Relaxed structures from a DFT study of C on Si's site at the Frank partial of interstitial type in Si (Fd-3m)

They can include metastable forms and reference structures, such as a clean host or a free molecule. Learned potentials proposed many of the starting structures, and made any amorphous part.

The defect in the dipole's cell (CSi623), relaxed in r2SCAN:
624
Lattice="20.0514 -20.3168 -0.0005 20.2121 20.3168 -0.0013 0 0 15.3992" pbc="T T T"
Si 25.358 -12.385 0.02
Si 18.641 -9.775 0.017
Si 14.115 -9.173 0.003
Si 20.891 -9.017 0.038
Si 14.133 -6.779 0.042
Si 25.56 6.786 0.043
Si 18.795 9.025 0.039
Si 25.579 9.178 0.003
Si 21.045 9.772 0.018
Si 14.336 12.41 0.021
Si 25.376 -10.039 0.058
Si 27.661 -9.503 0.102
Si 27.664 -7.117 0.118
Si 20.921 -6.663 0.078
Si 29.929 -6.526 0.129
Si 23.201 -5.969 0.1
Si 16.368 -5.903 0.067
Si 23.247 -3.592 0.14
Si 16.382 -3.521 0.118
Si 11.799 -2.815 0.121
Si 18.661 -2.739 0.129
Si 21.034 2.752 0.129
Si 27.906 2.826 0.115
Si 23.313 3.533 0.118
Si 16.448 3.607 0.141
Si 23.325 5.913 0.067
Si 16.491 5.985 0.101
Si 9.774 6.568 0.132
Si 18.77 6.674 0.079
Si 12.038 7.151 0.119
Si 12.036 9.535 0.103
Si 14.32 10.066 0.059
Si 29.953 -4.121 0.169
Si 25.535 -2.88 0.167
Si 18.71 -0.366 0.193
Si 20.986 0.38 0.193
Si 14.161 2.897 0.168
Si 9.754 4.169 0.177
Si 25.536 -0.461 0.276
Si 14.172 0.474 0.281
Si 11.911 -0.295 0.427
Si 27.8 0.313 0.415
Si 8.3 -1.339 1.476
Si 33.684 1.148 1.486
Si 31.395 1.346 1.477
Si 6.013 -1.136 1.599
Si 19.694 -19.146 1.726
Si 35.847 -1.937 1.726
Si 33.736 -1.106 1.656
Si 5.947 1.125 1.658
Si 3.837 1.956 1.741
Si 37.741 1.974 1.694
Si 22.088 18.351 1.731
Si 19.94 19.16 1.747
Si 17.546 -16.005 1.826
Si 19.743 -15.212 1.848
Si 13.091 -13.251 1.848
Si 6.388 -4.771 1.841
Si 8.506 -3.637 1.841
Si 31.192 3.638 1.845
Si 33.324 4.729 1.8
Si 22.13 16.009 1.833
Si 24.114 -16.06 1.869
Si 26.44 -13.247 1.944
Si 19.747 -12.88 1.894
Si 15.261 -12.249 1.88
Si 21.983 -12.147 1.918
Si 15.272 -9.889 1.921
Si 10.809 -9.584 1.893
Si 17.499 -9.026 1.944
Si 10.857 -7.203 1.889
Si 33.333 -4.707 1.886
Si 35.63 -4.236 1.868
Si 6.358 4.743 1.898
Si 28.845 7.194 1.881
Si 22.193 9.032 1.947
Si 28.89 9.577 1.887
Si 24.422 9.887 1.925
Si 17.701 12.169 1.912
Si 24.432 12.244 1.887
Si 19.939 12.886 1.896
Si 26.616 13.218 1.866
Si 13.251 13.28 1.939
Si 19.936 15.216 1.852
Si 28.74 -10.43 2.03
Si 22.008 -9.811 1.96
Si 24.284 -9.178 1.985
Si 31.001 -7.476 2.039
Si 24.309 -6.814 2.021
Si 17.518 -6.663 1.987
Si 26.59 -6.191 2.048
Si 12.978 -6.038 1.971
Si 19.781 -5.884 2.007
Si 12.967 -3.599 2.036
Si 19.814 -3.519 2.049
Si 24.472 2.75 2.048
Si 19.881 3.532 2.05
Si 26.734 3.608 2.031
Si 19.912 5.896 2.008
Si 26.719 6.043 1.969
Si 13.104 6.214 2.048
Si 22.175 6.67 1.988
Si 15.384 6.833 2.022
Si 8.691 7.505 2.041
Si 15.406 9.198 1.986
Si 17.68 9.83 1.958
Si 10.954 10.458 2.03
Si 26.63 -3.784 2.083
Si 28.909 -3.134 2.135
Si 22.103 -2.785 2.068
Si 15.227 -2.738 2.05
Si 22.132 -0.408 2.122
Si 17.57 0.423 2.125
Si 17.592 2.801 2.069
Si 10.788 3.16 2.137
Si 13.066 3.805 2.084
Si 15.303 -0.341 2.178
Si 24.402 0.354 2.174
Si 28.824 -0.698 2.425
Si 10.872 0.72 2.427
Si 8.819 -0.066 3.339
Si 30.874 0.081 3.34
Si 5.033 -1.928 3.545
Si 34.635 1.925 3.499
Si 32.545 -1.578 3.579
Si 2.878 -1.158 3.646
Si 36.789 1.166 3.636
Si 7.14 1.597 3.581
Si 20.718 -18.346 3.664
Si 36.843 -1.145 3.655
Si 2.813 1.156 3.655
Si 34.51 4.213 3.741
Si 18.929 18.355 3.675
Si 20.819 -16.005 3.77
Si 23.037 -15.265 3.795
Si 16.46 -15.236 3.76
Si 23.073 -12.95 3.84
Si 16.427 -12.915 3.804
Si 18.639 -12.105 3.824
Si 11.961 -10.259 3.81
Si 14.117 -9.178 3.85
Si 9.71 -6.55 3.805
Si 5.182 -4.218 3.756
Si 9.728 -4.157 3.79
Si 32.252 -3.864 3.817
Si 7.439 3.882 3.821
Si 29.966 4.158 3.788
Si 29.989 6.545 3.801
Si 32.132 7.687 3.783
Si 27.744 10.237 3.815
Si 21.05 12.112 3.825
Si 27.787 12.604 3.795
Si 23.263 12.92 3.807
Si 16.614 12.965 3.839
Si 23.225 15.241 3.764
Si 16.646 15.277 3.795
Si 18.862 16.013 3.773
Si 25.353 -12.39 3.87
Si 25.371 -10.045 3.908
Si 18.647 -9.763 3.867
Si 20.896 -9.011 3.888
Si 14.135 -6.783 3.891
Si 20.923 -6.659 3.928
Si 23.202 -5.968 3.95
Si 16.368 -5.905 3.916
Si 23.327 5.912 3.916
Si 18.769 6.675 3.928
Si 25.562 6.785 3.892
Si 18.794 9.028 3.887
Si 25.58 9.177 3.853
Si 21.044 9.772 3.868
Si 14.318 10.068 3.907
Si 14.333 12.413 3.866
Si 27.656 -9.512 3.952
Si 27.655 -7.128 3.969
Si 29.919 -6.544 3.981
Si 29.94 -4.146 4.025
Si 23.247 -3.591 3.99
Si 16.383 -3.522 3.968
Si 25.534 -2.88 4.018
Si 11.799 -2.817 3.971
Si 18.661 -2.739 3.978
Si 18.713 -0.366 4.042
Si 20.991 0.379 4.042
Si 21.036 2.752 3.978
Si 27.895 2.825 3.97
Si 14.161 2.897 4.018
Si 23.315 3.532 3.967
Si 16.448 3.608 3.991
Si 9.752 4.168 4.027
Si 16.49 5.985 3.951
Si 9.772 6.567 3.982
Si 12.036 7.151 3.969
Si 12.034 9.535 3.952
Si 25.526 -0.459 4.131
Si 14.172 0.474 4.13
Si 11.911 -0.296 4.276
Si 27.785 0.311 4.278
Si 8.294 -1.34 5.323
Si 31.389 1.346 5.33
Si 6.007 -1.136 5.448
Si 33.744 -1.108 5.508
Si 5.926 1.125 5.506
Si 33.677 1.154 5.457
Si 19.725 -19.147 5.599
Si 35.85 -1.944 5.584
Si 3.808 1.954 5.59
Si 37.788 1.981 5.575
Si 22.086 18.35 5.58
Si 19.939 19.159 5.596
Si 24.106 -16.064 5.718
Si 17.553 -15.996 5.682
Si 19.748 -15.206 5.702
Si 13.083 -13.226 5.715
Si 19.75 -12.875 5.746
Si 15.262 -12.241 5.735
Si 10.818 -9.6 5.74
Si 10.861 -7.214 5.737
Si 6.386 -4.773 5.69
Si 33.333 -4.725 5.746
Si 35.628 -4.243 5.717
Si 8.502 -3.637 5.689
Si 31.188 3.641 5.689
Si 6.352 4.74 5.747
Si 33.31 4.765 5.682
Si 28.843 7.202 5.738
Si 28.89 9.58 5.74
Si 24.431 12.244 5.736
Si 19.939 12.885 5.746
Si 26.616 13.216 5.716
Si 19.938 15.216 5.702
Si 22.131 16.008 5.684
Si 26.436 -13.25 5.794
Si 21.984 -12.144 5.768
Si 15.272 -9.883 5.774
Si 22.009 -9.809 5.811
Si 24.284 -9.178 5.836
Si 17.5 -9.023 5.796
Si 17.519 -6.661 5.838
Si 12.979 -6.043 5.82
Si 26.719 6.044 5.82
Si 22.175 6.67 5.837
Si 22.193 9.032 5.796
Si 15.405 9.201 5.836
Si 17.681 9.824 5.811
Si 24.422 9.887 5.774
Si 17.704 12.159 5.768
Si 13.251 13.267 5.794
Si 28.737 -10.433 5.881
Si 30.999 -7.482 5.891
Si 24.309 -6.814 5.872
Si 26.589 -6.193 5.898
Si 19.782 -5.882 5.857
Si 26.628 -3.785 5.934
Si 12.968 -3.602 5.885
Si 19.815 -3.518 5.9
Si 22.104 -2.785 5.919
Si 15.227 -2.74 5.9
Si 17.593 2.801 5.918
Si 24.469 2.751 5.9
Si 19.881 3.533 5.899
Si 26.729 3.608 5.885
Si 13.066 3.805 5.933
Si 19.911 5.898 5.857
Si 13.103 6.214 5.897
Si 15.383 6.835 5.872
Si 8.689 7.502 5.891
Si 10.952 10.454 5.881
Si 28.907 -3.14 5.988
Si 22.131 -0.408 5.976
Si 15.303 -0.342 6.026
Si 17.57 0.423 5.974
Si 24.399 0.355 6.031
Si 10.788 3.159 5.986
Si 28.823 -0.704 6.282
Si 10.873 0.719 6.276
Si 8.819 -0.065 7.183
Si 30.875 0.077 7.196
Si 5.031 -1.927 7.395
Si 32.55 -1.579 7.43
Si 7.14 1.597 7.419
Si 20.715 -18.346 7.545
Si 2.876 -1.158 7.497
Si 36.849 -1.144 7.509
Si 2.81 1.155 7.521
Si 36.789 1.167 7.494
Si 34.632 1.922 7.468
Si 18.933 18.355 7.528
Si 20.819 -16.004 7.625
Si 23.037 -15.264 7.647
Si 16.461 -15.234 7.615
Si 5.181 -4.218 7.606
Si 9.728 -4.157 7.635
Si 29.967 4.157 7.637
Si 34.51 4.216 7.604
Si 27.787 12.603 7.646
Si 23.225 15.242 7.616
Si 16.647 15.276 7.645
Si 18.862 16.013 7.623
Si 16.427 -12.913 7.658
Si 23.073 -12.95 7.691
Si 25.353 -12.389 7.72
Si 18.64 -12.103 7.676
Si 11.961 -10.257 7.672
Si 18.648 -9.762 7.718
Si 14.117 -9.178 7.704
Si 20.897 -9.01 7.739
Si 14.135 -6.783 7.743
Si 9.71 -6.551 7.65
Si 32.256 -3.864 7.671
Si 7.438 3.882 7.668
Si 29.99 6.544 7.654
Si 25.562 6.786 7.741
Si 32.132 7.689 7.655
Si 18.793 9.028 7.741
Si 25.58 9.177 7.702
Si 21.044 9.772 7.718
Si 27.745 10.237 7.669
Si 21.05 12.113 7.675
Si 14.333 12.414 7.724
Si 23.263 12.92 7.657
Si 16.614 12.964 7.691
Si 25.372 -10.044 7.759
Si 27.656 -9.511 7.803
Si 27.656 -7.126 7.82
Si 20.924 -6.658 7.779
Si 29.92 -6.542 7.832
Si 23.204 -5.965 7.8
Si 16.368 -5.904 7.767
Si 23.25 -3.589 7.841
Si 16.382 -3.522 7.818
Si 11.799 -2.817 7.819
Si 18.661 -2.739 7.828
Si 21.034 2.753 7.828
Si 27.898 2.826 7.819
Si 23.313 3.533 7.818
Si 16.448 3.608 7.84
Si 23.326 5.913 7.766
Si 16.49 5.986 7.8
Si 9.772 6.567 7.832
Si 18.769 6.675 7.78
Si 12.036 7.15 7.819
Si 12.035 9.534 7.803
Si 14.318 10.068 7.761
Si 29.943 -4.143 7.879
Si 25.537 -2.875 7.87
Si 18.71 -0.366 7.892
Si 20.986 0.38 7.892
Si 14.162 2.897 7.867
Si 9.752 4.168 7.876
Si 25.534 -0.454 7.986
Si 14.173 0.474 7.979
Si 11.912 -0.296 8.125
Si 27.801 0.315 8.139
Si 8.299 -1.339 9.17
Si 31.405 1.337 9.186
Si 6.012 -1.136 9.296
Si 35.858 -1.94 9.438
Si 33.75 -1.112 9.358
Si 5.946 1.125 9.353
Si 33.683 1.147 9.435
Si 3.836 1.957 9.434
Si 22.086 18.352 9.432
Si 19.688 -19.145 9.473
Si 17.547 -16 9.538
Si 6.388 -4.771 9.538
Si 8.505 -3.637 9.537
Si 37.735 1.978 9.457
Si 31.192 3.63 9.532
Si 22.129 16.01 9.535
Si 19.938 19.161 9.451
Si 24.113 -16.06 9.567
Si 19.745 -15.209 9.556
Si 13.09 -13.246 9.582
Si 26.44 -13.247 9.644
Si 19.748 -12.878 9.598
Si 15.262 -12.247 9.59
Si 21.984 -12.144 9.619
Si 15.272 -9.887 9.627
Si 10.81 -9.585 9.589
Si 17.499 -9.025 9.647
Si 10.857 -7.204 9.586
Si 33.335 -4.706 9.608
Si 35.632 -4.237 9.565
Si 6.358 4.743 9.597
Si 33.321 4.736 9.556
Si 28.847 7.192 9.595
Si 22.193 9.032 9.645
Si 28.891 9.575 9.595
Si 24.422 9.887 9.623
Si 17.701 12.169 9.625
Si 24.432 12.244 9.585
Si 19.939 12.886 9.597
Si 26.616 13.218 9.564
Si 13.251 13.281 9.65
Si 19.936 15.216 9.554
Si 28.74 -10.43 9.731
Si 22.01 -9.808 9.661
Si 24.287 -9.175 9.686
Si 31.002 -7.478 9.741
Si 24.314 -6.809 9.722
Si 17.519 -6.662 9.689
Si 26.596 -6.183 9.748
Si 12.978 -6.038 9.67
Si 19.781 -5.883 9.708
Si 12.967 -3.599 9.734
Si 19.814 -3.518 9.749
Si 15.227 -2.738 9.749
Si 19.88 3.532 9.749
Si 26.73 3.611 9.733
Si 19.912 5.897 9.707
Si 26.718 6.045 9.67
Si 13.104 6.214 9.747
Si 22.175 6.67 9.687
Si 15.384 6.834 9.722
Si 8.691 7.505 9.741
Si 15.406 9.198 9.686
Si 17.68 9.831 9.664
Si 10.954 10.457 9.732
Si 26.639 -3.771 9.785
Si 28.923 -3.12 9.841
Si 22.103 -2.784 9.768
Si 22.127 -0.407 9.825
Si 17.569 0.423 9.824
Si 17.592 2.801 9.768
Si 24.469 2.752 9.75
Si 10.788 3.159 9.836
Si 13.067 3.805 9.783
Si 15.302 -0.341 9.877
Si 24.393 0.357 9.878
Si 10.875 0.719 10.125
Si 28.867 -0.675 10.159
Si 8.822 -0.068 11.033
Si 30.938 0.119 11.096
Si 5.039 -1.929 11.243
Si 32.596 -1.54 11.312
Si 2.886 -1.159 11.345
Si 7.147 1.597 11.273
Si 20.752 -18.345 11.376
Si 36.862 -1.144 11.363
Si 2.84 1.154 11.359
Si 36.732 1.161 11.388
Si 18.942 18.35 11.383
Si 20.831 -16.003 11.473
Si 16.44 -15.275 11.475
Si 23.046 -15.261 11.495
Si 16.415 -12.943 11.51
Si 23.078 -12.946 11.541
Si 18.629 -12.119 11.527
Si 11.953 -10.244 11.515
Si 9.709 -6.547 11.501
Si 5.185 -4.219 11.455
Si 9.728 -4.155 11.486
Si 32.274 -3.828 11.541
Si 7.441 3.883 11.518
Si 29.99 4.124 11.498
Si 34.489 4.128 11.49
Si 29.991 6.523 11.513
Si 32.119 7.707 11.494
Si 27.742 10.241 11.516
Si 21.051 12.112 11.525
Si 27.786 12.607 11.494
Si 23.264 12.919 11.506
Si 16.611 12.982 11.549
Si 23.228 15.24 11.463
Si 16.636 15.302 11.509
Si 18.861 16.011 11.476
Si 25.357 -12.384 11.57
Si 25.376 -10.039 11.608
Si 18.643 -9.773 11.568
Si 14.114 -9.174 11.553
Si 20.893 -9.015 11.589
Si 14.133 -6.78 11.592
Si 20.922 -6.662 11.629
Si 23.203 -5.966 11.65
Si 16.368 -5.903 11.617
Si 34.515 1.797 11.574
Si 23.325 5.913 11.616
Si 16.491 5.985 11.65
Si 18.77 6.674 11.629
Si 25.56 6.786 11.591
Si 18.795 9.026 11.589
Si 25.579 9.178 11.552
Si 21.045 9.772 11.567
Si 14.32 10.066 11.609
Si 14.336 12.411 11.571
Si 27.661 -9.503 11.652
Si 27.664 -7.117 11.669
Si 29.929 -6.529 11.68
Si 29.959 -4.127 11.727
Si 23.248 -3.589 11.69
Si 16.382 -3.521 11.668
Si 25.536 -2.873 11.718
Si 11.799 -2.816 11.669
Si 18.66 -2.739 11.678
Si 18.71 -0.365 11.742
Si 20.986 0.38 11.742
Si 21.034 2.752 11.678
Si 27.897 2.833 11.669
Si 14.161 2.897 11.717
Si 23.313 3.533 11.668
Si 16.448 3.607 11.69
Si 9.754 4.169 11.726
Si 9.774 6.568 11.681
Si 12.038 7.151 11.669
Si 12.036 9.535 11.653
Si 25.525 -0.452 11.83
Si 14.173 0.474 11.829
Si 11.912 -0.295 11.975
Si 27.783 0.332 11.973
Si 8.301 -1.339 13.022
Si 6.013 -1.136 13.147
Si 31.785 1.351 13.084
Si 33.761 -0.824 13.208
Si 5.947 1.126 13.205
C 33.699 1.09 13.169
Si 19.759 -19.155 13.3
Si 35.807 -1.862 13.286
Si 3.836 1.957 13.287
Si 37.826 1.96 13.276
Si 22.1 18.345 13.281
Si 19.957 19.154 13.299
Si 24.116 -16.06 13.418
Si 17.569 -16.017 13.382
Si 19.756 -15.209 13.402
Si 13.084 -13.182 13.419
Si 19.752 -12.879 13.446
Si 15.267 -12.231 13.436
Si 10.81 -9.584 13.44
Si 10.857 -7.203 13.437
Si 6.388 -4.771 13.39
Si 33.332 -4.724 13.448
Si 35.601 -4.178 13.415
Si 8.505 -3.637 13.388
Si 31.265 3.626 13.381
Si 6.36 4.744 13.447
Si 33.313 4.823 13.38
Si 28.839 7.2 13.436
Si 28.889 9.581 13.44
Si 24.432 12.245 13.436
Si 19.94 12.884 13.446
Si 26.616 13.219 13.415
Si 19.94 15.214 13.403
Si 22.136 16.004 13.384
Si 26.441 -13.246 13.494
Si 21.986 -12.144 13.468
Si 15.275 -9.876 13.474
Si 22.011 -9.808 13.51
Si 24.287 -9.173 13.535
Si 17.501 -9.022 13.495
Si 17.52 -6.659 13.537
Si 12.977 -6.037 13.52
Si 26.715 6.046 13.52
Si 22.175 6.67 13.538
Si 22.193 9.032 13.496
Si 15.407 9.198 13.536
Si 17.681 9.827 13.511
Si 24.422 9.887 13.474
Si 17.704 12.163 13.469
Si 13.253 13.268 13.496
Si 28.74 -10.428 13.58
Si 31.002 -7.476 13.59
Si 24.315 -6.808 13.571
Si 26.597 -6.181 13.596
Si 19.782 -5.882 13.557
Si 26.639 -3.771 13.632
Si 12.967 -3.598 13.585
Si 19.815 -3.518 13.599
Si 22.103 -2.784 13.617
Si 15.227 -2.738 13.6
Si 17.592 2.8 13.618
Si 24.469 2.752 13.6
Si 19.88 3.532 13.599
Si 26.729 3.611 13.585
Si 13.067 3.805 13.633
Si 19.912 5.896 13.557
Si 13.104 6.214 13.597
Si 15.384 6.833 13.571
Si 8.692 7.507 13.591
Si 10.954 10.458 13.581
Si 28.918 -3.108 13.679
Si 22.128 -0.407 13.675
Si 15.302 -0.341 13.727
Si 17.569 0.423 13.675
Si 24.395 0.356 13.729
Si 10.788 3.16 13.686
Si 28.857 -0.658 13.946
Si 10.875 0.72 13.975
Si 34.52 1.787 14.806
Si 8.823 -0.068 14.886
Si 30.907 0.131 14.858
Si 5.04 -1.929 15.095
Si 32.569 -1.531 15.094
Si 36.727 1.161 15.138
Si 7.148 1.597 15.126
Si 20.755 -18.345 15.231
Si 2.886 -1.159 15.198
Si 36.865 -1.143 15.205
Si 2.841 1.154 15.215
Si 34.493 4.096 15.24
Si 18.944 18.35 15.224
Si 20.831 -16.003 15.322
Si 16.435 -15.283 15.299
Si 23.047 -15.261 15.346
Si 5.185 -4.219 15.306
Si 9.728 -4.155 15.337
Si 32.267 -3.824 15.346
Si 29.996 4.131 15.321
Si 29.991 6.529 15.342
Si 32.118 7.711 15.347
Si 27.786 12.607 15.345
Si 23.229 15.24 15.316
Si 16.635 15.303 15.331
Si 18.861 16.011 15.321
Si 16.413 -12.949 15.351
Si 23.078 -12.946 15.39
Si 18.627 -12.122 15.372
Si 11.953 -10.241 15.369
Si 9.709 -6.547 15.353
Si 7.441 3.883 15.369
Si 27.742 10.241 15.365
Si 21.051 12.112 15.375
Si 23.265 12.918 15.358
Si 16.61 12.983 15.382
